Relaxed structures: Pm-3m Ni3Si(100) on Pbcn MgNb2O6(010)

6 cells of Ni3Si(100) on 1 of MgNb2O6(010), with [011] along [001]; the film is strained by +2.5% and −3.5% in the plane and +0.5% along its normal. The learned potential PET-MAD placed the film on the substrate, for up to three pairs of terminations. DFT then relaxed up to 6 Å on each side of the interface, with the rest of the substrate held and the rest of the film rigid, and the same atoms of each slab alone.

The interface (14 Mg, 28 Nb, 72 Ni, 84 O and 24 Si atoms), relaxed in r2SCAN+rVV10:
222
Lattice="5.0143 0 0 0 14.1566 0 0 0 46.08" pbc="T T F"
O 0.018 1.332 6.677
O 2.479 12.821 6.679
O 2.7 3.507 6.817
O 4.681 5.862 6.844
O 2.834 8.294 6.839
O 4.818 10.651 6.82
Mg 1.251 7.076 7.348
Nb 1.281 2.305 7.486
Nb 1.22 11.848 7.493
Nb 3.724 4.78 7.907
Nb 3.792 9.37 7.904
Mg 3.756 14.154 7.919
O 0.283 3.611 8.435
O 2.144 5.727 8.429
O 0.36 8.429 8.427
O 2.223 10.541 8.436
O 2.195 1.081 8.454
O 0.307 13.076 8.459
O 4.62 1.171 9.646
O 4.645 5.752 9.606
O 2.875 8.401 9.602
O 2.895 12.981 9.642
O 2.84 3.604 9.705
O 4.681 10.553 9.706
Mg 1.252 0 9.981
Nb 1.215 4.846 10.114
Nb 1.291 9.312 10.112
Nb 3.757 2.258 10.798
Nb 3.764 11.9 10.797
Mg 3.76 7.078 10.916
O 0.381 3.473 11.192
O 2.065 5.968 11.235
O 0.443 8.188 11.235
O 2.128 10.684 11.19
O 2.158 1.335 11.281
O 0.349 12.822 11.282
O 4.654 1.344 12.467
O 4.572 5.958 12.512
O 2.949 8.199 12.512
O 2.867 12.812 12.467
O 2.911 3.456 12.569
O 4.611 10.701 12.569
Mg 1.254 7.078 12.805
Nb 1.264 2.256 12.916
Nb 1.244 11.901 12.916
Nb 3.771 4.822 13.661
Nb 3.751 9.334 13.661
Mg 3.761 0 13.772
O 0.403 3.622 14.007
O 2.104 10.534 14.007
O 2.065 1.121 14.065
O 2.147 5.734 14.11
O 0.36 8.423 14.11
O 0.442 13.036 14.065
O 4.654 5.734 15.309
O 2.867 8.423 15.309
O 4.572 1.121 15.354
O 2.911 3.622 15.411
O 4.611 10.534 15.411
O 2.949 13.036 15.354
Mg 1.254 0 15.647
Nb 1.264 4.822 15.758
Nb 1.244 9.334 15.758
Nb 3.771 2.256 16.503
Nb 3.751 11.901 16.503
Mg 3.761 7.078 16.614
O 0.403 3.456 16.85
O 2.104 10.701 16.85
O 2.065 5.958 16.907
O 0.442 8.199 16.907
O 2.147 1.344 16.952
O 0.36 12.812 16.952
O 4.654 1.344 18.151
O 4.572 5.958 18.196
O 2.949 8.199 18.196
O 2.867 12.812 18.151
O 2.911 3.456 18.254
O 4.611 10.701 18.254
Mg 1.254 7.078 18.489
Nb 1.264 2.256 18.6
Nb 1.244 11.901 18.6
Nb 3.771 4.822 19.346
Nb 3.751 9.334 19.346
Mg 3.761 0 19.456
O 2.065 1.121 19.749
O 0.403 3.622 19.692
O 2.104 10.534 19.692
O 0.442 13.036 19.749
O 2.147 5.734 19.794
O 0.36 8.423 19.794
O 4.574 1.128 21.02
O 4.653 5.731 21.005
O 2.869 8.425 21.005
O 2.948 13.028 21.02
O 2.903 3.62 21.093
O 4.618 10.535 21.093
Mg 1.254 -0.001 21.332
Nb 1.261 4.821 21.446
Nb 1.246 9.335 21.446
Nb 3.767 2.247 22.174
Nb 3.756 11.909 22.174
Mg 3.761 7.078 22.343
O 0.395 3.455 22.55
O 2.156 1.33 22.633
O 2.079 5.946 22.596
O 0.431 8.208 22.595
O 2.112 10.699 22.55
O 0.352 12.824 22.632
O 4.658 1.318 23.8
O 2.865 12.835 23.801
O 2.873 3.451 23.936
O 4.617 5.958 23.945
O 2.908 8.196 23.948
O 4.65 10.701 23.936
Mg 1.256 7.075 24.182
Nb 1.256 2.267 24.283
Nb 1.255 11.881 24.283
Nb 3.712 4.817 25.014
Nb 3.816 9.333 25.017
Mg 3.762 14.154 24.974
O 2.148 1.153 25.442
O 0.302 3.515 25.367
O 2.21 10.639 25.372
O 0.362 13.004 25.434
O 2.2 5.846 25.468
O 0.314 8.304 25.463
Ni 4.897 3.534 27.227
Ni 2.653 10.59 27.226
Ni 2.601 1.152 27.298
Ni 2.598 5.874 27.3
Ni 4.955 8.251 27.299
Ni 4.955 12.972 27.297
Ni 0.059 1.152 27.436
Ni 2.454 3.535 27.45
Ni 0.067 5.867 27.394
Ni 2.471 8.257 27.398
Ni 0.083 10.59 27.446
Ni 2.481 12.972 27.441
Si 3.77 2.343 28.995
Si 1.252 4.707 29.028
Ni 3.8 4.704 29.049
Si 3.776 7.063 28.994
Si 1.283 9.418 29.028
Ni 3.751 9.425 29.049
Si 3.784 11.783 28.995
Si 1.269 14.141 29.028
Ni 1.236 2.36 29.07
Ni 1.266 7.063 29.059
Ni 1.297 11.765 29.07
Ni 3.777 14.143 29.063
Ni 2.504 1.153 30.77
Ni 5.008 1.176 30.787
Ni 0.021 3.539 30.789
Ni 2.54 3.514 30.771
Ni 2.511 5.869 30.766
Ni 5.011 5.897 30.784
Ni 2.538 8.229 30.783
Ni 0.024 8.258 30.767
Ni 2.513 10.587 30.788
Ni 5.01 10.612 30.772
Ni 0.032 12.974 30.771
Ni 2.543 12.95 30.784
Ni 1.268 2.344 32.513
Si 3.775 2.344 32.513
Si 1.268 4.704 32.513
Ni 3.775 4.704 32.513
Ni 1.268 7.063 32.513
Si 3.775 7.063 32.513
Si 1.268 9.423 32.513
Ni 3.775 9.423 32.513
Ni 1.268 11.782 32.513
Si 3.775 11.782 32.513
Si 1.268 14.142 32.513
Ni 3.775 14.142 32.513
Ni 0.014 1.165 34.25
Ni 2.522 1.165 34.25
Ni 0.014 3.524 34.25
Ni 2.522 3.524 34.25
Ni 0.014 5.884 34.25
Ni 2.522 5.884 34.25
Ni 0.014 8.243 34.25
Ni 2.522 8.243 34.25
Ni 0.014 10.602 34.25
Ni 2.522 10.602 34.25
Ni 0.014 12.962 34.25
Ni 2.522 12.962 34.25
Ni 1.267 2.345 35.977
Si 3.779 2.345 35.964
Si 1.272 4.704 35.964
Ni 3.775 4.704 35.977
Ni 1.267 7.064 35.977
Si 3.779 7.064 35.964
Si 1.272 9.423 35.964
Ni 3.775 9.423 35.977
Ni 1.267 11.782 35.977
Si 3.779 11.782 35.964
Si 1.272 14.142 35.964
Ni 3.775 14.142 35.977
Ni 0.016 1.164 37.714
Ni 2.522 1.165 37.713
Ni 0.015 3.525 37.713
Ni 2.523 3.523 37.714
Ni 0.016 5.883 37.714
Ni 2.522 5.884 37.713
Ni 0.015 8.244 37.713
Ni 2.523 8.242 37.714
Ni 0.016 10.602 37.714
Ni 2.522 10.603 37.713
Ni 0.015 12.962 37.713
Ni 2.523 12.961 37.714
Si 3.778 2.344 39.336
Si 1.271 4.704 39.336
Si 3.778 7.063 39.336
Si 1.271 9.422 39.336
Si 3.778 11.782 39.336
Si 1.271 14.141 39.336
Ni 1.27 2.345 39.471
Ni 3.778 4.704 39.471
Ni 1.27 7.064 39.471
Ni 3.778 9.423 39.471
Ni 1.27 11.783 39.471
Ni 3.778 14.142 39.471

The strained slab of Pm-3m Ni3Si(100) alone (72 Ni and 24 Si atoms), relaxed in r2SCAN+rVV10:
96
Lattice="5.0143 0 0 0 14.1566 0 0 0 25.6" pbc="T T F"
Ni 0.019 1.154 6.752
Ni 2.526 1.154 6.752
Ni 0.019 3.513 6.752
Ni 2.526 3.513 6.752
Ni 0.019 5.872 6.752
Ni 2.526 5.873 6.752
Ni 0.019 8.232 6.752
Ni 2.526 8.232 6.752
Ni 0.019 10.591 6.752
Ni 2.526 10.592 6.752
Ni 0.019 12.951 6.752
Ni 2.526 12.951 6.752
Ni 1.272 2.333 8.422
Si 3.78 2.333 8.369
Si 1.273 4.693 8.369
Ni 3.779 4.693 8.422
Ni 1.272 7.052 8.422
Si 3.78 7.052 8.369
Si 1.273 9.412 8.369
Ni 3.779 9.412 8.422
Ni 1.272 11.771 8.422
Si 3.78 11.771 8.369
Si 1.273 14.13 8.369
Ni 3.779 14.13 8.422
Ni 0.019 1.153 10.136
Ni 2.526 1.153 10.136
Ni 0.019 3.513 10.136
Ni 2.526 3.513 10.136
Ni 0.019 5.872 10.136
Ni 2.526 5.872 10.136
Ni 0.019 8.232 10.136
Ni 2.526 8.232 10.136
Ni 0.019 10.591 10.136
Ni 2.526 10.591 10.136
Ni 0.019 12.951 10.136
Ni 2.526 12.951 10.136
Ni 1.273 2.333 11.868
Si 3.78 2.333 11.868
Si 1.273 4.692 11.868
Ni 3.78 4.692 11.868
Ni 1.273 7.052 11.868
Si 3.78 7.052 11.868
Si 1.273 9.411 11.868
Ni 3.78 9.411 11.868
Ni 1.273 11.77 11.868
Si 3.78 11.77 11.868
Si 1.273 14.13 11.868
Ni 3.78 14.13 11.868
Ni 0.019 1.153 13.605
Ni 2.526 1.153 13.605
Ni 0.019 3.512 13.605
Ni 2.526 3.512 13.605
Ni 0.019 5.872 13.605
Ni 2.526 5.872 13.605
Ni 0.019 8.231 13.605
Ni 2.526 8.231 13.605
Ni 0.019 10.591 13.605
Ni 2.526 10.591 13.605
Ni 0.019 12.95 13.605
Ni 2.526 12.95 13.605
Ni 1.272 2.333 15.332
Si 3.784 2.333 15.319
Si 1.277 4.692 15.319
Ni 3.779 4.693 15.332
Ni 1.272 7.052 15.332
Si 3.784 7.052 15.319
Si 1.277 9.411 15.319
Ni 3.779 9.411 15.332
Ni 1.272 11.771 15.332
Si 3.784 11.771 15.319
Si 1.277 14.13 15.319
Ni 3.779 14.13 15.332
Ni 0.021 1.152 17.069
Ni 2.526 1.154 17.067
Ni 0.019 3.513 17.067
Ni 2.528 3.512 17.069
Ni 0.021 5.871 17.069
Ni 2.526 5.872 17.067
Ni 0.019 8.232 17.067
Ni 2.528 8.23 17.069
Ni 0.021 10.59 17.069
Ni 2.526 10.591 17.067
Ni 2.528 12.949 17.069
Ni 0.019 12.951 17.067
Si 3.783 2.333 18.691
Si 1.276 4.692 18.691
Si 3.783 7.052 18.691
Si 1.276 9.411 18.691
Si 3.783 11.77 18.691
Si 1.276 14.13 18.691
Ni 1.275 2.333 18.826
Ni 3.782 4.693 18.826
Ni 1.275 7.052 18.826
Ni 3.782 9.412 18.826
Ni 1.275 11.771 18.826
Ni 3.782 14.13 18.826

The interface (14 Mg, 28 Nb, 72 Ni, 84 O and 24 Si atoms), relaxed in r2SCAN+rVV10:
222
Lattice="5.0143 0 0 0 14.1566 0 0 0 46.08" pbc="T T F"
O 0.018 1.332 6.615
O 2.479 12.821 6.617
O 2.7 3.507 6.755
O 4.681 5.862 6.782
O 2.834 8.294 6.776
O 4.818 10.651 6.757
Mg 1.251 7.076 7.286
Nb 1.281 2.305 7.424
Nb 1.22 11.848 7.431
Nb 3.724 4.78 7.844
Nb 3.792 9.37 7.841
Mg 3.756 14.154 7.857
O 2.195 1.081 8.391
O 0.283 3.611 8.372
O 2.144 5.727 8.367
O 0.36 8.429 8.365
O 2.223 10.541 8.374
O 0.307 13.076 8.396
O 4.645 5.752 9.543
O 2.875 8.401 9.54
O 4.62 1.171 9.583
O 2.84 3.604 9.642
O 4.681 10.553 9.643
O 2.895 12.981 9.58
Mg 1.252 0 9.919
Nb 1.291 9.312 10.05
Nb 1.215 4.846 10.051
Nb 3.757 2.258 10.736
Nb 3.764 11.9 10.735
Mg 3.76 7.078 10.854
O 0.381 3.473 11.13
O 2.128 10.684 11.128
O 2.158 1.335 11.218
O 2.065 5.968 11.173
O 0.443 8.188 11.172
O 0.349 12.822 11.22
O 4.654 1.344 12.405
O 4.572 5.958 12.45
O 2.949 8.199 12.45
O 2.867 12.812 12.405
O 2.911 3.456 12.507
O 4.611 10.701 12.507
Mg 1.254 7.078 12.743
Nb 1.264 2.256 12.853
Nb 1.244 11.901 12.853
Nb 3.771 4.822 13.599
Nb 3.751 9.334 13.599
Mg 3.761 0 13.709
O 0.403 3.622 13.945
O 2.104 10.534 13.945
O 2.065 1.121 14.002
O 2.147 5.734 14.047
O 0.36 8.423 14.047
O 0.442 13.036 14.002
O 4.654 5.734 15.247
O 2.867 8.423 15.247
O 4.572 1.121 15.292
O 2.911 3.622 15.349
O 4.611 10.534 15.349
O 2.949 13.036 15.292
Mg 1.254 0 15.585
Nb 1.264 4.822 15.695
Nb 1.244 9.334 15.695
Nb 3.771 2.256 16.441
Nb 3.751 11.901 16.441
Mg 3.761 7.078 16.551
O 0.403 3.456 16.787
O 2.065 5.958 16.845
O 0.442 8.199 16.845
O 2.104 10.701 16.787
O 2.147 1.344 16.89
O 0.36 12.812 16.89
O 4.654 1.344 18.089
O 4.572 5.958 18.134
O 2.949 8.199 18.134
O 2.867 12.812 18.089
O 2.911 3.456 18.191
O 4.611 10.701 18.191
Mg 1.254 7.078 18.427
Nb 1.264 2.256 18.538
Nb 1.244 11.901 18.538
Nb 3.771 4.822 19.283
Nb 3.751 9.334 19.283
Mg 3.761 0 19.394
O 0.403 3.622 19.63
O 2.104 10.534 19.63
O 2.065 1.121 19.687
O 2.147 5.734 19.732
O 0.36 8.423 19.732
O 0.442 13.036 19.687
O 4.654 5.731 20.945
O 2.868 8.425 20.945
O 4.58 1.131 20.954
O 2.911 3.625 21.034
O 4.61 10.531 21.034
O 2.942 13.025 20.954
Mg 1.254 -0.001 21.272
Nb 1.266 4.828 21.383
Nb 1.241 9.328 21.383
Nb 3.783 2.253 22.112
Nb 3.74 11.903 22.112
Mg 3.761 7.078 22.284
O 0.416 3.455 22.489
O 2.079 5.956 22.529
O 0.43 8.198 22.529
O 2.093 10.7 22.489
O 2.178 1.332 22.565
O 0.331 12.823 22.565
O 4.679 1.32 23.737
O 2.845 12.833 23.738
O 2.901 3.465 23.885
O 4.629 5.943 23.89
O 2.894 8.21 23.891
O 4.623 10.688 23.884
Mg 1.255 7.076 24.129
Nb 1.278 2.275 24.216
Nb 1.232 11.877 24.216
Mg 3.763 14.155 24.874
Nb 3.745 4.812 24.981
Nb 3.78 9.34 24.981
O 0.333 3.483 25.342
O 2.176 10.669 25.342
O 2.175 1.176 25.378
O 2.235 5.823 25.38
O 0.275 8.329 25.379
O 0.334 12.976 25.378
Ni 2.63 1.149 27.295
Ni 4.882 3.54 27.252
Ni 2.586 5.875 27.266
Ni 4.939 8.27 27.266
Ni 2.645 10.604 27.251
Ni 4.897 12.996 27.296
Si 4.953 5.888 27.614
Si 2.573 8.257 27.615
Si 4.955 1.167 27.671
Si 2.566 3.525 27.663
Si 4.96 10.62 27.663
Si 2.572 12.978 27.671
Ni 1.25 2.355 29.091
Ni 1.249 4.714 29.1
Ni 1.256 7.072 29.076
Ni 1.263 9.431 29.1
Ni 1.263 11.79 29.091
Ni 1.256 14.151 29.121
Ni 3.763 2.355 29.222
Ni 3.766 4.716 29.215
Ni 3.763 7.072 29.186
Ni 3.761 9.429 29.216
Ni 3.764 11.79 29.222
Ni 3.764 14.151 29.248
Ni 2.474 1.182 30.891
Ni 0.035 3.535 30.886
Ni 2.48 5.898 30.879
Ni 0.033 8.246 30.879
Ni 2.478 10.609 30.887
Ni 0.039 12.962 30.891
Si 0.02 1.176 30.976
Si 2.493 3.538 30.97
Si 0.019 5.896 30.963
Si 2.493 8.248 30.963
Si 0.02 10.606 30.97
Si 2.492 12.968 30.976
Ni 1.256 2.353 32.643
Ni 3.764 2.353 32.643
Ni 1.256 4.712 32.643
Ni 3.764 4.712 32.643
Ni 1.256 7.072 32.643
Ni 3.764 7.072 32.643
Ni 1.256 9.431 32.643
Ni 3.764 9.431 32.643
Ni 1.256 11.791 32.643
Ni 3.764 11.791 32.643
Ni 1.256 14.15 32.643
Ni 3.764 14.15 32.643
Si 0.003 1.173 34.38
Ni 2.51 1.173 34.38
Ni 0.003 3.533 34.38
Si 2.51 3.533 34.38
Si 0.003 5.892 34.38
Ni 2.51 5.892 34.38
Ni 0.003 8.252 34.38
Si 2.51 8.252 34.38
Si 0.003 10.611 34.38
Ni 2.51 10.611 34.38
Ni 0.003 12.97 34.38
Si 2.51 12.97 34.38
Ni 1.256 2.355 36.102
Ni 3.763 2.354 36.102
Ni 1.256 4.714 36.102
Ni 3.763 4.714 36.102
Ni 1.256 7.074 36.102
Ni 3.763 7.073 36.102
Ni 1.256 9.433 36.102
Ni 3.763 9.433 36.102
Ni 1.256 11.792 36.102
Ni 3.763 11.792 36.102
Ni 1.256 14.152 36.102
Ni 3.763 14.152 36.102
Ni 2.51 1.175 37.82
Ni 0.003 3.534 37.82
Ni 2.51 5.893 37.82
Ni 0.003 8.253 37.82
Ni 2.51 10.612 37.82
Ni 0.003 12.972 37.82
Si 0.003 1.175 37.861
Si 2.511 3.535 37.861
Si 0.003 5.894 37.861
Si 2.511 8.253 37.861
Si 0.003 10.613 37.861
Si 2.511 12.972 37.861
Ni 1.256 2.355 39.473
Ni 3.765 2.354 39.473
Ni 1.258 4.713 39.473
Ni 3.763 4.714 39.473
Ni 1.256 7.074 39.473
Ni 3.765 7.073 39.473
Ni 1.258 9.432 39.473
Ni 3.763 9.433 39.473
Ni 1.256 11.793 39.473
Ni 3.765 11.792 39.473
Ni 1.258 14.151 39.473
Ni 3.763 14.152 39.473

The strained slab of Pm-3m Ni3Si(100) alone (72 Ni and 24 Si atoms), relaxed in r2SCAN+rVV10:
96
Lattice="5.0143 0 0 0 14.1566 0 0 0 25.6" pbc="T T F"
Ni 2.511 1.167 6.72
Ni 0.004 3.527 6.72
Ni 2.511 5.886 6.72
Ni 0.004 8.246 6.72
Ni 2.511 10.605 6.72
Ni 0.004 12.965 6.72
Si 0.004 1.167 6.917
Si 2.511 3.527 6.917
Si 0.004 5.886 6.917
Si 2.511 8.246 6.917
Si 0.004 10.605 6.917
Si 2.511 12.965 6.917
Ni 1.257 2.347 8.509
Ni 3.764 2.347 8.509
Ni 1.257 4.707 8.509
Ni 3.764 4.707 8.509
Ni 1.257 7.066 8.509
Ni 3.764 7.066 8.509
Ni 1.257 9.425 8.509
Ni 3.764 9.425 8.509
Ni 1.257 11.785 8.509
Ni 3.764 11.785 8.509
Ni 1.257 14.144 8.509
Ni 3.764 14.144 8.509
Ni 2.511 1.167 10.241
Ni 0.004 3.527 10.241
Ni 2.511 5.886 10.241
Ni 0.004 8.246 10.241
Ni 2.511 10.605 10.241
Ni 0.004 12.965 10.241
Si 0.004 1.167 10.304
Si 2.511 3.527 10.304
Si 0.004 5.886 10.304
Si 2.511 8.246 10.304
Si 0.004 10.605 10.304
Si 2.511 12.965 10.304
Ni 1.257 2.347 11.996
Ni 3.764 2.347 11.996
Ni 1.257 4.707 11.996
Ni 3.764 4.707 11.996
Ni 1.257 7.066 11.996
Ni 3.764 7.066 11.996
Ni 1.257 9.425 11.996
Ni 3.764 9.425 11.996
Ni 1.257 11.785 11.996
Ni 3.764 11.785 11.996
Ni 1.257 14.144 11.996
Ni 3.764 14.144 11.996
Si 0.004 1.167 13.733
Ni 2.511 1.167 13.733
Ni 0.004 3.527 13.733
Si 2.511 3.527 13.733
Si 0.004 5.886 13.733
Ni 2.511 5.886 13.733
Ni 0.004 8.246 13.733
Si 2.511 8.246 13.733
Si 0.004 10.605 13.733
Ni 2.511 10.605 13.733
Ni 0.004 12.965 13.733
Si 2.511 12.965 13.733
Ni 1.257 2.349 15.455
Ni 3.764 2.348 15.455
Ni 1.257 4.708 15.455
Ni 3.764 4.708 15.455
Ni 1.257 7.068 15.455
Ni 3.764 7.067 15.455
Ni 1.257 9.427 15.455
Ni 3.764 9.427 15.455
Ni 1.257 11.787 15.455
Ni 3.764 11.786 15.455
Ni 1.257 14.146 15.455
Ni 3.764 14.146 15.455
Si 0.004 1.169 17.214
Ni 2.511 1.169 17.172
Ni 0.003 3.528 17.172
Si 2.511 3.529 17.214
Si 0.004 5.888 17.214
Ni 2.511 5.887 17.172
Ni 0.003 8.247 17.172
Si 2.511 8.248 17.214
Si 0.004 10.607 17.214
Ni 2.511 10.606 17.172
Ni 0.003 12.966 17.172
Si 2.511 12.966 17.214
Ni 1.256 2.349 18.826
Ni 3.766 2.348 18.825
Ni 1.258 4.708 18.825
Ni 3.764 4.708 18.826
Ni 1.256 7.068 18.826
Ni 3.766 7.067 18.825
Ni 1.258 9.427 18.825
Ni 3.764 9.427 18.826
Ni 1.256 11.787 18.826
Ni 3.766 11.786 18.825
Ni 1.258 14.145 18.825
Ni 3.764 14.146 18.826
